Relaxed structures from a DFT study of Ru(C2H4)Cp(CO)2 adsorbed on Ru(10-15)

They can include metastable forms and reference structures, such as a clean host or a free molecule. Learned potentials proposed many of the starting structures, and made any amorphous part.

A slab (C9H9O2Ru101), relaxed in rev-vdW-DF2 with the first 50 atoms held:
121
Lattice="14.2115 0 0 -6.4626 11.9131 0 0 0 25" pbc="T T F"
Ru 7.378 0.919 6
Ru 6.086 3.301 6
Ru 4.793 5.684 6
Ru 3.501 8.067 6
Ru 2.208 10.449 6
Ru 0.273 0.148 6.134
Ru -1.02 2.53 6.134
Ru -2.312 4.913 6.134
Ru -3.605 7.296 6.134
Ru -4.897 9.678 6.134
Ru 4.793 1.058 6.803
Ru 3.501 3.441 6.803
Ru 2.208 5.824 6.803
Ru 0.916 8.206 6.803
Ru -0.377 10.589 6.803
Ru 11.899 0.287 6.937
Ru 10.607 2.67 6.937
Ru 9.314 5.053 6.937
Ru 8.022 7.435 6.937
Ru 6.729 9.818 6.937
Ru 2.208 1.198 7.607
Ru 0.916 3.581 7.607
Ru -0.377 5.963 7.607
Ru -1.669 8.346 7.607
Ru -2.962 10.729 7.607
Ru 9.314 0.427 7.741
Ru 8.022 2.81 7.741
Ru 6.729 5.192 7.741
Ru 5.437 7.575 7.741
Ru 4.144 9.957 7.741
Ru -0.377 1.338 8.411
Ru -1.669 3.72 8.411
Ru -2.962 6.103 8.411
Ru -4.254 8.485 8.411
Ru -5.547 10.868 8.411
Ru 6.729 0.567 8.544
Ru 5.437 2.949 8.544
Ru 4.144 5.332 8.544
Ru 2.852 7.714 8.544
Ru 1.559 10.097 8.544
Ru 11.25 1.477 9.214
Ru 9.957 3.86 9.214
Ru 8.665 6.242 9.214
Ru 7.372 8.625 9.214
Ru 6.08 11.008 9.214
Ru 4.144 0.706 9.348
Ru 2.852 3.089 9.348
Ru 1.559 5.471 9.348
Ru 0.267 7.854 9.348
Ru -1.026 10.237 9.348
Ru 8.671 1.624 10.013
Ru 7.374 4.008 10.013
Ru 6.076 6.378 9.982
Ru 4.783 8.768 10.002
Ru 3.495 11.157 10.007
Ru 1.566 0.854 10.116
Ru 0.284 3.239 10.127
Ru -1.012 5.62 10.121
Ru -2.312 8.003 10.146
Ru -3.605 10.382 10.132
Ru 6.083 1.754 10.799
Ru 4.782 4.128 10.789
Ru 3.492 6.52 10.803
Ru 2.191 8.906 10.799
Ru 0.913 11.29 10.794
Ru 11.876 3.349 10.928
Ru 10.585 5.734 10.932
Ru 8.015 10.509 10.934
Ru 13.174 0.973 10.955
Ru 9.302 8.118 10.952
Ru 2.185 4.28 11.647
Ru -1.701 11.416 11.647
Ru 10.58 1.118 11.737
Ru 3.47 1.896 11.658
Ru 9.3 3.495 11.719
Ru 0.898 6.649 11.669
Ru 6.684 8.298 11.664
Ru -0.404 9.026 11.655
Ru 5.402 10.651 11.715
Ru 7.994 5.87 11.779
Ru 0.869 2.042 12.333
Ru -0.422 4.374 12.324
Ru -3.01 9.233 12.338
Ru -4.27 11.588 12.318
Ru -1.682 6.774 12.35
Ru 7.968 1.238 12.476
Ru 6.674 3.584 12.478
Ru 5.408 5.991 12.529
Ru 4.088 8.426 12.465
Ru 2.801 10.775 12.468
Ru 12.579 2.227 13.084
Ru 11.296 4.522 13.116
Ru 8.659 9.39 13.141
Ru 5.476 1.415 13.236
Ru 4.177 3.761 13.232
Ru 9.969 6.944 13.233
Ru 1.591 8.608 13.237
Ru 0.308 10.956 13.229
Ru 7.4 11.73 13.164
Ru 2.882 6.214 13.288
Ru 7.164 7.281 13.967
C 8.589 5.901 14.314
C 5.287 6.737 14.411
H -1.413 6.755 14.377
C -2.474 6.378 14.533
H 5.428 10.22 14.905
C 6.49 10.456 14.947
H -2.421 5.364 15.023
C 7.553 9.432 15.029
O 8.591 5.032 15.137
O 4.293 6.718 15.132
C -3.348 7.354 15.15
C -5.409 10.169 15.198
C -5.752 11.594 15.247
H -2.935 8.363 15.251
C 7.035 11.733 15.295
H 1.422 0.463 15.509
H 12.939 0.69 15.639
H 7.363 8.479 15.619
H -4.513 9.772 15.673
H 10.225 7.036 15.978

A slab (C9H9O2Ru101), relaxed in rev-vdW-DF2 with the first 50 atoms held:
121
Lattice="14.2115 0 0 -6.4626 11.9131 0 0 0 25" pbc="T T F"
Ru 7.378 0.919 6
Ru 6.086 3.301 6
Ru 4.793 5.684 6
Ru 3.501 8.067 6
Ru 2.208 10.449 6
Ru 0.273 0.148 6.134
Ru -1.02 2.53 6.134
Ru -2.312 4.913 6.134
Ru -3.605 7.296 6.134
Ru -4.897 9.678 6.134
Ru 4.793 1.058 6.803
Ru 3.501 3.441 6.803
Ru 2.208 5.824 6.803
Ru 0.916 8.206 6.803
Ru -0.377 10.589 6.803
Ru 11.899 0.287 6.937
Ru 10.607 2.67 6.937
Ru 9.314 5.053 6.937
Ru 8.022 7.435 6.937
Ru 6.729 9.818 6.937
Ru 2.208 1.198 7.607
Ru 0.916 3.581 7.607
Ru -0.377 5.963 7.607
Ru -1.669 8.346 7.607
Ru -2.962 10.729 7.607
Ru 9.314 0.427 7.741
Ru 8.022 2.81 7.741
Ru 6.729 5.192 7.741
Ru 5.437 7.575 7.741
Ru 4.144 9.957 7.741
Ru -0.377 1.338 8.411
Ru -1.669 3.72 8.411
Ru -2.962 6.103 8.411
Ru -4.254 8.485 8.411
Ru -5.547 10.868 8.411
Ru 6.729 0.567 8.544
Ru 5.437 2.949 8.544
Ru 4.144 5.332 8.544
Ru 2.852 7.714 8.544
Ru 1.559 10.097 8.544
Ru 11.25 1.477 9.214
Ru 9.957 3.86 9.214
Ru 8.665 6.242 9.214
Ru 7.372 8.625 9.214
Ru 6.08 11.008 9.214
Ru 4.144 0.706 9.348
Ru 2.852 3.089 9.348
Ru 1.559 5.471 9.348
Ru 0.267 7.854 9.348
Ru -1.026 10.237 9.348
Ru 8.667 1.621 10.013
Ru 7.364 3.998 10.01
Ru 6.089 6.382 10.014
Ru 4.79 8.765 10.006
Ru 3.509 11.153 10.019
Ru 1.573 0.855 10.11
Ru 0.274 3.232 10.115
Ru -1.018 5.623 10.134
Ru -2.312 8.001 10.118
Ru -3.603 10.381 10.114
Ru 6.075 1.763 10.807
Ru 4.784 4.139 10.804
Ru 3.478 6.523 10.802
Ru 2.199 8.911 10.799
Ru 0.904 11.282 10.796
Ru 13.178 0.974 10.945
Ru 11.897 3.359 10.94
Ru 10.596 5.746 10.936
Ru 7.996 10.506 10.935
Ru 9.287 8.118 10.96
Ru 3.479 1.884 11.642
Ru 2.181 4.262 11.642
Ru 0.897 6.643 11.642
Ru -0.409 9.027 11.64
Ru -1.701 11.418 11.642
Ru 10.571 1.075 11.746
Ru 6.714 8.29 11.702
Ru 5.417 10.63 11.744
Ru 9.314 3.472 11.778
Ru 7.984 5.873 11.822
Ru 0.875 2.014 12.335
Ru -0.358 4.371 12.321
Ru -1.685 6.842 12.321
Ru -3.003 9.223 12.312
Ru -4.306 11.552 12.326
Ru 7.929 1.204 12.477
Ru 6.656 3.581 12.526
Ru 5.347 6.04 12.506
Ru 4.067 8.402 12.47
Ru 2.789 10.75 12.474
Ru 12.654 2.194 13.105
Ru 8.716 9.393 13.095
Ru 7.43 11.712 13.091
Ru 5.452 1.405 13.242
Ru 4.152 3.786 13.241
Ru 11.343 4.607 13.199
Ru 2.855 6.19 13.243
Ru 10.027 6.989 13.168
Ru 1.589 8.568 13.235
Ru 0.298 10.935 13.233
C 10.188 2.977 13.568
C 7.324 5.894 13.851
O 10.637 1.856 14.009
Ru 8.75 4.587 14.132
O 6.397 6.488 14.41
C -2.003 5.907 14.9
C -2.756 7.184 14.896
H -2.265 8.156 14.947
H -0.914 5.86 14.953
H 8.206 2.064 15.255
C 11.342 4.898 15.426
C 10.142 6.913 15.4
H 6.444 3.802 15.474
C 8.446 3.026 15.716
C 10.027 5.488 15.739
C 7.454 4.007 15.838
H 9.471 7.67 15.81
H 11.691 3.964 15.868
H 9.313 3.007 16.381
H 7.511 4.787 16.6
H 9.534 5.215 16.676

A slab (C9H9O2Ru101), relaxed in rev-vdW-DF2 with the first 50 atoms held:
121
Lattice="14.2115 0 0 -6.4626 11.9131 0 0 0 25" pbc="T T F"
Ru 7.378 0.919 6
Ru 6.086 3.301 6
Ru 4.793 5.684 6
Ru 3.501 8.067 6
Ru 2.208 10.449 6
Ru 0.273 0.148 6.134
Ru -1.02 2.53 6.134
Ru -2.312 4.913 6.134
Ru -3.605 7.296 6.134
Ru -4.897 9.678 6.134
Ru 4.793 1.058 6.803
Ru 3.501 3.441 6.803
Ru 2.208 5.824 6.803
Ru 0.916 8.206 6.803
Ru -0.377 10.589 6.803
Ru 11.899 0.287 6.937
Ru 10.607 2.67 6.937
Ru 9.314 5.053 6.937
Ru 8.022 7.435 6.937
Ru 6.729 9.818 6.937
Ru 2.208 1.198 7.607
Ru 0.916 3.581 7.607
Ru -0.377 5.963 7.607
Ru -1.669 8.346 7.607
Ru -2.962 10.729 7.607
Ru 9.314 0.427 7.741
Ru 8.022 2.81 7.741
Ru 6.729 5.192 7.741
Ru 5.437 7.575 7.741
Ru 4.144 9.957 7.741
Ru -0.377 1.338 8.411
Ru -1.669 3.72 8.411
Ru -2.962 6.103 8.411
Ru -4.254 8.485 8.411
Ru -5.547 10.868 8.411
Ru 6.729 0.567 8.544
Ru 5.437 2.949 8.544
Ru 4.144 5.332 8.544
Ru 2.852 7.714 8.544
Ru 1.559 10.097 8.544
Ru 11.25 1.477 9.214
Ru 9.957 3.86 9.214
Ru 8.665 6.242 9.214
Ru 7.372 8.625 9.214
Ru 6.08 11.008 9.214
Ru 4.144 0.706 9.348
Ru 2.852 3.089 9.348
Ru 1.559 5.471 9.348
Ru 0.267 7.854 9.348
Ru -1.026 10.237 9.348
Ru 8.675 1.623 10.017
Ru 7.38 4.004 10.01
Ru 6.088 6.384 10.015
Ru 4.796 8.766 10.028
Ru 3.504 11.156 10.027
Ru 1.569 0.848 10.123
Ru 0.267 3.233 10.13
Ru -1.022 5.602 10.078
Ru -2.322 8.008 10.105
Ru -3.606 10.388 10.122
Ru 6.081 1.752 10.785
Ru 4.789 4.144 10.791
Ru 3.474 6.516 10.805
Ru 2.196 8.904 10.784
Ru 0.899 11.285 10.79
Ru 13.171 0.975 10.927
Ru 11.904 3.365 10.936
Ru 10.575 5.737 10.919
Ru 9.286 8.131 10.933
Ru 8.003 10.507 10.933
Ru 2.186 4.247 11.619
Ru -0.417 9.031 11.606
Ru 3.482 1.877 11.653
Ru 0.918 6.652 11.65
Ru 6.706 8.258 11.739
Ru 5.41 10.632 11.747
Ru -1.697 11.403 11.664
Ru 10.588 1.116 11.755
Ru 9.287 3.493 11.764
Ru 8.001 5.888 11.754
Ru 0.88 1.999 12.334
Ru -1.757 6.816 12.323
Ru -3.021 9.192 12.317
Ru -4.303 11.547 12.341
Ru 7.972 1.254 12.471
Ru 6.682 3.626 12.471
Ru -0.374 4.376 12.464
Ru 5.434 6.023 12.454
Ru 4.095 8.387 12.48
Ru 2.815 10.816 12.457
Ru 12.562 2.15 13.085
Ru 11.217 4.511 13.081
Ru 9.962 6.963 13.116
Ru 8.692 9.362 13.085
Ru 7.411 11.72 13.081
Ru 5.487 1.433 13.218
Ru 4.211 3.756 13.254
Ru 2.873 6.173 13.337
Ru 1.608 8.562 13.284
Ru 0.281 10.914 13.33
Ru 0.08 6.524 14.091
C -1.886 6.742 14.341
C 0.175 4.565 14.48
H 4.555 4.369 15.145
C 3.535 4.875 15.056
O -2.863 6.852 15.075
C 0.513 8.598 15.223
H -1.583 9.488 15.24
C -0.511 9.675 15.194
C 1.806 9.291 15.315
O 0.416 3.858 15.406
C 3.551 6.28 15.378
C 1.521 10.727 15.36
H 2.721 4.263 15.461
H 4.516 6.788 15.47
C 0.109 10.926 15.496
H 2.276 11.483 15.572
H 2.703 8.874 15.772
H 0.333 7.686 15.867
H -0.383 11.824 15.868
H 2.778 6.648 16.059

A slab (C9H9O2Ru101), relaxed in rev-vdW-DF2 with the first 50 atoms held:
121
Lattice="14.2115 0 0 -6.4626 11.9131 0 0 0 25" pbc="T T F"
Ru 7.378 0.919 6
Ru 6.086 3.301 6
Ru 4.793 5.684 6
Ru 3.501 8.067 6
Ru 2.208 10.449 6
Ru 0.273 0.148 6.134
Ru -1.02 2.53 6.134
Ru -2.312 4.913 6.134
Ru -3.605 7.296 6.134
Ru -4.897 9.678 6.134
Ru 4.793 1.058 6.803
Ru 3.501 3.441 6.803
Ru 2.208 5.824 6.803
Ru 0.916 8.206 6.803
Ru -0.377 10.589 6.803
Ru 11.899 0.287 6.937
Ru 10.607 2.67 6.937
Ru 9.314 5.053 6.937
Ru 8.022 7.435 6.937
Ru 6.729 9.818 6.937
Ru 2.208 1.198 7.607
Ru 0.916 3.581 7.607
Ru -0.377 5.963 7.607
Ru -1.669 8.346 7.607
Ru -2.962 10.729 7.607
Ru 9.314 0.427 7.741
Ru 8.022 2.81 7.741
Ru 6.729 5.192 7.741
Ru 5.437 7.575 7.741
Ru 4.144 9.957 7.741
Ru -0.377 1.338 8.411
Ru -1.669 3.72 8.411
Ru -2.962 6.103 8.411
Ru -4.254 8.485 8.411
Ru -5.547 10.868 8.411
Ru 6.729 0.567 8.544
Ru 5.437 2.949 8.544
Ru 4.144 5.332 8.544
Ru 2.852 7.714 8.544
Ru 1.559 10.097 8.544
Ru 11.25 1.477 9.214
Ru 9.957 3.86 9.214
Ru 8.665 6.242 9.214
Ru 7.372 8.625 9.214
Ru 6.08 11.008 9.214
Ru 4.144 0.706 9.348
Ru 2.852 3.089 9.348
Ru 1.559 5.471 9.348
Ru 0.267 7.854 9.348
Ru -1.026 10.237 9.348
Ru 8.668 1.617 10.022
Ru 7.382 4.005 10.034
Ru 6.09 6.392 10.009
Ru 4.799 8.776 10.01
Ru 3.508 11.15 10.014
Ru 1.567 0.843 10.101
Ru 0.276 3.225 10.134
Ru -1.017 5.617 10.13
Ru -2.309 7.996 10.125
Ru -3.605 10.374 10.113
Ru 6.066 1.758 10.8
Ru 4.782 4.145 10.786
Ru 3.488 6.522 10.792
Ru 2.198 8.909 10.796
Ru 0.896 11.279 10.804
Ru 13.178 0.984 10.934
Ru 11.871 3.357 10.928
Ru 10.583 5.742 10.929
Ru 9.299 8.129 10.94
Ru 8.009 10.511 10.919
Ru 3.482 1.916 11.639
Ru 2.181 4.283 11.62
Ru 0.893 6.643 11.648
Ru -0.4 9.022 11.641
Ru -1.68 11.442 11.575
Ru 9.285 3.496 11.743
Ru 7.997 5.877 11.748
Ru 10.573 1.11 11.762
Ru 6.709 8.264 11.758
Ru 5.425 10.645 11.755
Ru -0.442 4.417 12.34
Ru -1.72 6.778 12.336
Ru -2.986 9.159 12.374
Ru -4.272 11.545 12.408
Ru 7.991 1.218 12.468
Ru 0.861 2.051 12.453
Ru 6.673 3.643 12.485
Ru 5.389 6.067 12.45
Ru 4.088 8.392 12.472
Ru 2.772 10.781 12.482
Ru 12.52 2.189 13.082
Ru 11.275 4.586 13.083
Ru 9.988 6.95 13.085
Ru 8.677 9.34 13.08
Ru 7.386 11.696 13.08
Ru 2.894 6.224 13.226
Ru 1.609 8.565 13.225
Ru 4.151 3.811 13.3
Ru 0.314 10.905 13.259
Ru 5.42 1.369 13.36
C -2.382 11.542 13.541
Ru 2.844 1.504 14.205
O -2.009 10.5 14.202
C 1.461 2.965 14.261
O 1.006 3.835 14.943
C 5.809 3.937 14.99
H 6.423 4.839 14.984
C 6.365 2.579 15.061
H 7.434 2.382 15.154
C 4.46 3.891 15.479
H -4.121 10.978 15.458
H 0.492 0.729 15.553
C 5.337 1.719 15.583
C 4.129 2.511 15.839
C 2.509 0.047 15.902
H 3.928 4.753 15.881
C 1.479 0.978 15.957
H 5.529 0.754 16.052
H 3.359 0.104 16.585
H 1.481 1.806 16.669
H 3.514 2.333 16.724

A slab (C9H9O2Ru101), relaxed in rev-vdW-DF2 with the first 50 atoms held:
121
Lattice="14.2115 0 0 -6.4626 11.9131 0 0 0 25" pbc="T T F"
Ru 7.378 0.919 6
Ru 6.086 3.301 6
Ru 4.793 5.684 6
Ru 3.501 8.067 6
Ru 2.208 10.449 6
Ru 0.273 0.148 6.134
Ru -1.02 2.53 6.134
Ru -2.312 4.913 6.134
Ru -3.605 7.296 6.134
Ru -4.897 9.678 6.134
Ru 4.793 1.058 6.803
Ru 3.501 3.441 6.803
Ru 2.208 5.824 6.803
Ru 0.916 8.206 6.803
Ru -0.377 10.589 6.803
Ru 11.899 0.287 6.937
Ru 10.607 2.67 6.937
Ru 9.314 5.053 6.937
Ru 8.022 7.435 6.937
Ru 6.729 9.818 6.937
Ru 2.208 1.198 7.607
Ru 0.916 3.581 7.607
Ru -0.377 5.963 7.607
Ru -1.669 8.346 7.607
Ru -2.962 10.729 7.607
Ru 9.314 0.427 7.741
Ru 8.022 2.81 7.741
Ru 6.729 5.192 7.741
Ru 5.437 7.575 7.741
Ru 4.144 9.957 7.741
Ru -0.377 1.338 8.411
Ru -1.669 3.72 8.411
Ru -2.962 6.103 8.411
Ru -4.254 8.485 8.411
Ru -5.547 10.868 8.411
Ru 6.729 0.567 8.544
Ru 5.437 2.949 8.544
Ru 4.144 5.332 8.544
Ru 2.852 7.714 8.544
Ru 1.559 10.097 8.544
Ru 11.25 1.477 9.214
Ru 9.957 3.86 9.214
Ru 8.665 6.242 9.214
Ru 7.372 8.625 9.214
Ru 6.08 11.008 9.214
Ru 4.144 0.706 9.348
Ru 2.852 3.089 9.348
Ru 1.559 5.471 9.348
Ru 0.267 7.854 9.348
Ru -1.026 10.237 9.348
Ru 8.669 1.622 10.008
Ru 7.374 4.005 10.016
Ru 6.071 6.379 10.021
Ru 4.787 8.775 10.021
Ru 3.498 11.153 10.007
Ru 1.566 0.855 10.117
Ru 0.282 3.239 10.119
Ru -1.015 5.615 10.107
Ru -2.308 8.003 10.123
Ru -3.602 10.381 10.124
Ru 6.073 1.735 10.79
Ru 4.781 4.144 10.8
Ru 3.504 6.517 10.802
Ru 2.189 8.915 10.795
Ru 0.918 11.291 10.794
Ru 11.877 3.365 10.937
Ru 8.022 10.51 10.93
Ru 13.174 0.978 10.959
Ru 10.595 5.735 10.954
Ru 9.31 8.12 10.951
Ru 3.472 1.898 11.644
Ru 2.197 4.278 11.639
Ru 0.898 6.651 11.633
Ru -0.401 9.028 11.647
Ru -1.702 11.417 11.647
Ru 10.58 1.12 11.736
Ru 9.318 3.496 11.699
Ru 6.689 8.299 11.715
Ru 5.409 10.667 11.714
Ru 8.024 5.89 11.782
Ru 0.869 2.065 12.327
Ru -0.429 4.406 12.332
Ru -1.662 6.793 12.322
Ru -2.979 9.156 12.336
Ru -4.255 11.6 12.313
Ru 7.97 1.217 12.468
Ru 6.676 3.559 12.508
Ru 4.053 8.424 12.511
Ru 2.791 10.789 12.468
Ru 5.42 6.047 12.695
Ru 12.583 2.245 13.089
Ru 11.347 4.615 13.14
Ru 8.704 9.397 13.122
Ru 7.423 11.741 13.148
Ru 5.457 1.399 13.236
Ru 4.138 3.777 13.246
Ru 2.832 6.152 13.244
Ru 10.07 6.995 13.172
Ru 1.548 8.592 13.234
Ru 0.298 10.958 13.228
C 7.257 5.285 13.742
Ru 7.415 7.236 14.052
C 5.47 7.523 14.134
O 7.399 4.296 14.489
O 4.643 8.245 14.702
H 9.756 4.562 15.017
C 10.326 5.506 14.963
C 6.698 10.573 15.023
C 7.736 9.519 15.076
C -5.188 10.222 15.113
H 5.632 10.364 15.084
C -5.494 11.658 15.133
C 9.502 6.703 15.213
H 1.716 0.519 15.307
C 7.305 11.84 15.298
H -2.934 5.488 15.515
H -4.271 9.828 15.555
H 13.27 0.825 15.662
H 8.5 6.468 15.677
H 7.538 8.638 15.734
H 9.979 7.521 15.767
